Relaxed structures: Fm-3m Pt(110) on F-43m SiGe(110)

2 cells of Pt(110) on 1 of SiGe(110), with [001] along [1-10]; the film is strained by −0.6% and −0.6% in the plane and +1.2% along its normal. The learned potential PET-MAD placed the film on the substrate, for up to three pairs of terminations. DFT then relaxed up to 6 Å on each side of the interface, with the rest of the substrate held and the rest of the film rigid, and the same atoms of each slab alone.

The strained slab of Fm-3m Pt(110) alone (Pt18), relaxed in r2SCAN+rVV10:
18
Lattice="3.9106 0 0 0 5.5305 0 0 0 24" pbc="T T F"
Pt 3.755 1.436 6.546
Pt 3.755 4.201 6.546
Pt 1.799 0.054 7.751
Pt 1.799 2.82 7.751
Pt 3.752 1.439 9.242
Pt 3.752 4.204 9.242
Pt 1.796 0.057 10.612
Pt 1.796 2.822 10.612
Pt 3.751 1.44 12.007
Pt 3.751 4.205 12.007
Pt 1.795 0.057 13.386
Pt 1.795 2.822 13.386
Pt 3.751 1.439 14.79
Pt 3.751 4.204 14.79
Pt 1.8 0.054 16.29
Pt 1.8 2.82 16.29
Pt 3.756 1.436 17.493
Pt 3.756 4.201 17.493
